Relaxed surfaces of Hf2CoPd (Fm-3m)

Miller indices refer to the conventional cell with roughly a = 6.4 Å. A slab's termination, or an adsorbate's site, needn't be the most stable one. Unless it was free, the lattice is the bulk crystal's, which may come from another functional.

A (110) slab (4 Co, 8 Hf and 4 Pd atoms, net moment 1 μB), relaxed in RPBE with the first 8 atoms held:
16
Lattice="4.6411 0 0 0 6.5636 0 0 0 21.9617" pbc="T T F"
Pd 2.321 0 9.821
Hf 0 1.641 9.821
Co 2.321 3.282 9.821
Hf 0 4.923 9.821
Co 0 0 12.141
Hf 2.321 1.641 12.141
Pd 0 3.282 12.141
Hf 2.321 4.923 12.141
Hf 2.321 1.611 7.532
Hf 2.321 4.952 7.532
Pd 0 3.282 7.611
Co 0 0 7.853
Co 2.321 3.282 14.109
Pd 2.321 0 14.351
Hf 0 1.67 14.43
Hf 0 4.893 14.43

A (110) slab (4 Co, 8 Hf and 4 Pd atoms, net moment 0.9 μB), relaxed in RPBE with the first 8 atoms held:
16
Lattice="4.6411 0 0 0 6.5636 0 0 0 21.9617" pbc="T T F"
Hf 2.321 1.611 6.282
Hf 2.321 4.953 6.282
Pd 0 3.282 6.358
Co 0 0 6.601
Pd 2.321 0 8.571
Hf 0 1.641 8.571
Co 2.321 3.282 8.571
Hf 0 4.923 8.571
Pd 0 3.282 10.884
Hf 2.321 1.63 10.966
Hf 2.321 4.934 10.966
Co 0 0 11.244
Co 2.321 3.282 12.901
Pd 2.321 0 13.195
Hf 0 1.669 13.259
Hf 0 4.895 13.259

A (110) slab with CO added as an adsorbate (1 C, 8 Co, 16 Hf, 1 O and 8 Pd atoms, net moment 1.1 μB), relaxed in RPBE with the first 16 atoms held:
34
Lattice="4.6411 6.5636 0 -4.6411 6.5636 0 0 0 21.9617" pbc="T T F"
Hf -2.321 4.953 6.282
Hf 2.321 4.953 6.282
Hf -2.321 8.174 6.282
Hf 2.321 8.174 6.282
Pd 0 3.282 6.358
Pd 0 9.845 6.358
Co 0 0 6.601
Co 0 6.564 6.601
Hf 0 1.641 8.571
Co -2.321 3.282 8.571
Co 2.321 3.282 8.571
Hf 0 4.923 8.571
Pd -2.321 6.564 8.571
Pd 2.321 6.564 8.571
Hf 0 8.204 8.571
Hf 0 11.486 8.571
Pd -0.01 3.293 10.84
Hf 2.284 4.931 10.939
Hf -2.348 8.206 10.923
Hf 2.286 8.212 10.939
Pd -0.004 9.854 10.896
Hf -2.311 4.915 10.973
Co -0.047 6.688 10.954
Co -0.052 13.016 10.977
Co -2.256 9.839 12.852
Co 2.067 9.796 12.993
Pd -2.383 6.607 13.11
Pd 2.264 6.552 13.117
Hf -0.062 8.223 13.202
Hf -0.057 11.442 13.203
Hf -0.067 1.707 13.261
Hf 0.001 4.868 13.412
C -1.129 3.187 14.361
O -0.987 4.262 15.139

A (110) slab with CO added as an adsorbate (1 C, 8 Co, 16 Hf, 1 O and 8 Pd atoms, net moment 2 μB), relaxed in RPBE with the first 16 atoms held:
34
Lattice="4.6411 6.5636 0 -4.6411 6.5636 0 0 0 21.9617" pbc="T T F"
Hf -2.321 4.953 6.282
Hf 2.321 4.953 6.282
Hf -2.321 8.174 6.282
Hf 2.321 8.174 6.282
Pd 0 3.282 6.358
Pd 0 9.845 6.358
Co 0 0 6.601
Co 0 6.564 6.601
Hf 0 1.641 8.571
Co -2.321 3.282 8.571
Co 2.321 3.282 8.571
Hf 0 4.923 8.571
Pd -2.321 6.564 8.571
Pd 2.321 6.564 8.571
Hf 0 8.204 8.571
Hf 0 11.486 8.571
Co 0 6.68 10.914
Hf -2.329 8.201 10.933
Hf 2.329 8.201 10.933
Pd 0 9.866 10.868
Co 0 13.002 10.92
Pd 0 3.274 10.958
Hf -2.292 4.925 10.952
Hf 2.292 4.925 10.952
Co -2.141 9.821 12.862
Co 2.141 9.821 12.862
Pd -2.33 6.574 13.121
Pd 2.33 6.574 13.121
Hf 0 8.232 13.178
Hf 0 11.456 13.186
Hf 0 1.755 13.368
Hf 0 4.886 13.458
C 0 3.185 14.887
O 0 4.29 15.514

A (110) slab (8 Co, 16 Hf and 8 Pd atoms, net moment 1.8 μB), relaxed in RPBE with the first 16 atoms held:
32
Lattice="4.6411 6.5636 0 -4.6411 6.5636 0 0 0 21.9617" pbc="T T F"
Hf -2.321 4.953 6.282
Hf 2.321 4.953 6.282
Hf -2.321 8.174 6.282
Hf 2.321 8.174 6.282
Pd 0 3.282 6.358
Pd 0 9.845 6.358
Co 0 0 6.601
Co 0 6.564 6.601
Hf 0 1.641 8.571
Co -2.321 3.282 8.571
Co 2.321 3.282 8.571
Hf 0 4.923 8.571
Pd -2.321 6.564 8.571
Pd 2.321 6.564 8.571
Hf 0 8.204 8.571
Hf 0 11.486 8.571
Pd -0.008 3.285 10.881
Pd -0.009 9.846 10.882
Hf -2.328 4.935 10.967
Hf 2.314 4.936 10.967
Hf -2.328 8.193 10.966
Hf 2.314 8.194 10.967
Co -0.012 6.565 11.252
Co 4.629 6.563 11.254
Co 2.311 3.282 12.903
Co 2.311 9.846 12.903
Pd -2.331 6.564 13.197
Pd 2.309 6.564 13.197
Hf -0.009 1.671 13.26
Hf -0.01 4.894 13.26
Hf -0.01 8.234 13.26
Hf -0.01 11.458 13.261
